Relaxed structures: Pm-3m BaSnO3(110) on F-43m BeSe(110)

3 cells of BaSnO3(110) on 4 of BeSe(110), with [1-11] along [1-10]; the film is strained by +2.1% and +2.1% in the plane and −1.1% along its normal. The learned potential PET-MAD placed the film on the substrate, for up to three pairs of terminations. DFT then relaxed up to 6 Å on each side of the interface, with the rest of the substrate held and the rest of the film rigid, and the same atoms of each slab alone.

The interface (21 Ba, 40 Be, 63 O, 40 Se and 21 Sn atoms), relaxed in r2SCAN+rVV10:
185
Lattice="7.291 0 0 0 10.311 0 0 0 51.2" pbc="T T F"
Se 0.002 1.208 6.76
Se 3.648 1.208 6.76
Se 0.002 6.363 6.76
Se 3.648 6.363 6.76
Be 1.825 2.209 7.308
Be 5.47 2.209 7.308
Be 1.825 7.365 7.308
Be 5.47 7.365 7.308
Be 0.003 0.011 8.638
Be 3.648 0.011 8.638
Be 0.003 5.167 8.638
Be 3.648 5.167 8.638
Se 1.824 3.871 8.7
Se 5.47 3.871 8.7
Se 1.824 9.027 8.7
Se 5.47 9.027 8.7
Se 0.001 1.28 10.507
Se 3.646 1.28 10.507
Be 1.824 2.573 10.529
Be 5.47 2.573 10.529
Se 0.001 6.436 10.507
Se 3.646 6.436 10.507
Be 1.824 7.729 10.529
Be 5.47 7.729 10.529
Be 0 0 12.329
Be 3.646 0 12.329
Se 1.823 3.867 12.329
Se 5.468 3.867 12.329
Be 0 5.155 12.329
Be 3.646 5.155 12.329
Se 1.823 9.022 12.329
Se 5.468 9.022 12.329
Se 0 1.289 14.151
Se 3.646 1.289 14.151
Be 1.823 2.578 14.151
Be 5.468 2.578 14.151
Se 0 6.444 14.151
Se 3.646 6.444 14.151
Be 1.823 7.733 14.151
Be 5.468 7.733 14.151
Be 0 0 15.974
Be 3.646 0 15.974
Se 1.823 3.867 15.974
Se 5.468 3.867 15.974
Be 0 5.155 15.974
Be 3.646 5.155 15.974
Se 1.823 9.022 15.974
Se 5.468 9.022 15.974
Se 0 1.289 17.797
Se 3.646 1.289 17.797
Be 1.823 2.578 17.797
Be 5.468 2.578 17.797
Se 0 6.444 17.797
Se 3.646 6.444 17.797
Be 1.823 7.733 17.797
Be 5.468 7.733 17.797
Se 5.459 3.886 19.546
Be 7.287 5.164 19.621
Se 1.847 9 19.625
Se 5.457 9.021 19.622
Be 0.024 10.269 19.601
Be 3.636 10.309 19.583
Se 1.812 3.871 19.677
Be 3.63 5.176 19.664
Be 5.581 2.541 21.28
Se 0.035 1.222 21.394
Se 3.637 1.319 21.395
Se 0.001 6.519 21.404
Be 5.416 7.712 21.43
Be 1.796 2.556 21.522
Be 1.828 7.728 21.477
Se 3.632 6.41 21.557
Be 3.513 9.979 22.742
Se 5.681 3.755 22.976
Be 7.132 5.444 23.309
Se 5.325 9.075 23.326
Be 7.018 0.237 23.369
Be 3.871 4.835 23.356
Se 1.697 8.982 23.408
Se 1.833 3.777 23.453
O 6.919 6.24 24.592
O 6.929 1.075 24.65
O 4.16 5.14 24.836
Ba 6.63 3.844 25.947
Sn 5.622 0.438 26.012
O 4.258 2.059 25.989
Sn 3.069 3.948 25.983
Sn 0.604 7.228 26.01
Ba 4.367 7.306 25.966
Ba 1.868 0.51 26.051
O 6.746 8.949 26.193
O 1.852 5.631 26.286
O 1.806 2.948 27.289
O 1.915 8.241 27.292
O 4.281 9.865 27.295
O 6.655 6.425 27.444
O 6.729 1.29 27.477
O 4.3 4.584 27.522
Sn 3.089 9.008 28.834
O 1.895 0.431 28.852
Ba 4.308 2.142 28.851
Sn 0.653 2.156 28.87
O 6.755 3.858 28.899
Ba 1.862 5.573 28.895
Sn 5.504 5.557 28.87
O 4.276 7.299 28.858
Ba 6.734 8.993 28.884
O 6.73 1.277 30.296
O 1.869 2.996 30.296
O 4.299 4.714 30.296
O 6.73 6.433 30.296
O 1.869 8.151 30.296
O 4.299 9.87 30.296
Ba 1.869 0.418 31.738
Sn 5.515 0.418 31.738
O 4.299 2.136 31.738
Sn 3.084 3.855 31.738
Ba 6.73 3.855 31.738
O 1.869 5.574 31.738
Sn 0.654 7.292 31.738
Ba 4.299 7.292 31.738
O 6.73 9.01 31.738
O 6.73 1.277 33.179
O 1.869 2.996 33.179
O 4.299 4.714 33.179
O 6.73 6.433 33.179
O 1.869 8.151 33.179
O 4.299 9.87 33.179
O 1.869 0.418 34.621
Sn 0.654 2.136 34.621
Ba 4.299 2.136 34.621
O 6.73 3.855 34.621
Ba 1.869 5.574 34.621
Sn 5.515 5.574 34.621
O 4.299 7.292 34.621
Sn 3.084 9.01 34.621
Ba 6.73 9.01 34.621
O 6.73 1.277 36.063
O 1.869 2.996 36.063
O 4.299 4.714 36.063
O 6.73 6.433 36.063
O 1.869 8.151 36.063
O 4.299 9.87 36.063
Ba 1.869 0.418 37.505
Sn 5.515 0.418 37.505
O 4.299 2.136 37.505
Sn 3.084 3.855 37.505
Ba 6.73 3.855 37.505
O 1.869 5.574 37.505
Sn 0.654 7.292 37.505
Ba 4.299 7.292 37.505
O 6.73 9.01 37.505
O 6.73 1.277 38.946
O 1.869 2.996 38.946
O 4.299 4.714 38.946
O 6.73 6.433 38.946
O 1.869 8.151 38.946
O 4.299 9.87 38.946
Ba 4.274 2.12 40.347
Ba 1.844 5.557 40.347
Ba 6.705 8.994 40.347
O 1.885 0.429 40.407
Sn 0.646 2.13 40.399
O 6.746 3.866 40.407
Sn 5.506 5.567 40.399
O 4.315 7.303 40.407
Sn 3.076 9.004 40.399
O 6.606 1.19 41.628
O 4.175 4.628 41.628
O 1.745 8.065 41.628
O 1.715 2.889 42.053
O 6.575 6.326 42.053
O 4.145 9.763 42.053
Sn 5.555 0.445 43.181
O 4.084 1.986 43.224
Sn 3.125 3.882 43.181
O 1.654 5.423 43.224
Sn 0.695 7.319 43.181
O 6.515 8.86 43.224
Ba 1.715 0.31 43.428
Ba 6.576 3.747 43.428
Ba 4.146 7.184 43.428
O 6.775 1.313 44.427
O 4.345 4.75 44.427
O 1.915 8.188 44.427

The strained slab of Pm-3m BaSnO3(110) alone (21 Ba, 63 O and 21 Sn atoms), relaxed in r2SCAN+rVV10:
105
Lattice="7.291 0 0 0 10.311 0 0 0 33.6" pbc="T T F"
O 6.772 1.297 6.995
O 4.342 4.734 6.995
O 1.911 8.171 6.995
Ba 1.721 0.304 7.984
Ba 6.582 3.741 7.985
Ba 4.151 7.178 7.984
Sn 5.558 0.44 8.243
O 4.104 1.989 8.213
Sn 3.129 3.877 8.243
O 1.675 5.427 8.213
Sn 0.698 7.314 8.243
O 6.534 8.863 8.213
O 1.727 2.887 9.383
O 6.588 6.323 9.383
O 4.157 9.761 9.383
O 6.613 1.186 9.795
O 4.183 4.622 9.795
O 1.752 8.06 9.795
O 1.883 0.418 11.023
Sn 0.65 2.124 11.019
O 6.744 3.856 11.023
Sn 5.51 5.561 11.019
O 4.313 7.292 11.022
Sn 3.08 8.998 11.019
Ba 4.278 2.113 11.068
Ba 1.848 5.55 11.067
Ba 6.71 8.987 11.068
O 6.73 1.268 12.476
O 1.87 2.987 12.476
O 4.3 4.705 12.476
O 6.73 6.424 12.476
O 1.87 8.142 12.476
O 4.3 9.861 12.476
Ba 1.87 0.409 13.917
Sn 5.515 0.409 13.917
O 4.3 2.128 13.917
Sn 3.085 3.846 13.917
Ba 6.73 3.846 13.917
O 1.87 5.565 13.917
Sn 0.654 7.283 13.917
Ba 4.3 7.283 13.917
O 6.73 9.002 13.917
O 6.73 1.268 15.359
O 1.87 2.987 15.359
O 4.3 4.705 15.359
O 6.73 6.424 15.359
O 1.87 8.142 15.359
O 4.3 9.861 15.359
O 1.87 0.409 16.8
Sn 0.654 2.128 16.8
Ba 4.3 2.128 16.8
O 6.73 3.846 16.8
Ba 1.87 5.565 16.8
Sn 5.515 5.565 16.8
O 4.3 7.283 16.8
Sn 3.085 9.002 16.8
Ba 6.73 9.002 16.8
O 6.73 1.268 18.242
O 1.87 2.987 18.242
O 4.3 4.705 18.242
O 6.73 6.424 18.242
O 1.87 8.142 18.242
O 4.3 9.861 18.242
Ba 1.87 0.409 19.684
Sn 5.515 0.409 19.684
O 4.3 2.128 19.684
Sn 3.085 3.846 19.684
Ba 6.73 3.846 19.684
O 1.87 5.565 19.684
Sn 0.654 7.283 19.684
Ba 4.3 7.283 19.684
O 6.73 9.002 19.684
O 6.73 1.268 21.126
O 1.87 2.987 21.126
O 4.3 4.705 21.126
O 6.73 6.424 21.126
O 1.87 8.142 21.126
O 4.3 9.861 21.126
Ba 4.275 2.111 22.527
Ba 1.845 5.548 22.527
Ba 6.705 8.985 22.527
O 1.886 0.42 22.587
Sn 0.646 2.122 22.579
O 6.746 3.857 22.587
Sn 5.507 5.558 22.579
O 4.316 7.294 22.587
Sn 3.077 8.995 22.579
O 6.606 1.182 23.807
O 4.176 4.619 23.807
O 1.746 8.056 23.807
O 1.715 2.88 24.233
O 6.576 6.317 24.233
O 4.146 9.754 24.233
Sn 5.556 0.436 25.36
O 4.085 1.977 25.403
Sn 3.126 3.873 25.36
O 1.655 5.414 25.403
Sn 0.695 7.31 25.36
O 6.515 8.851 25.403
Ba 1.716 0.301 25.608
Ba 6.577 3.738 25.608
Ba 4.146 7.175 25.608
O 6.776 1.305 26.607
O 4.345 4.742 26.607
O 1.915 8.179 26.607
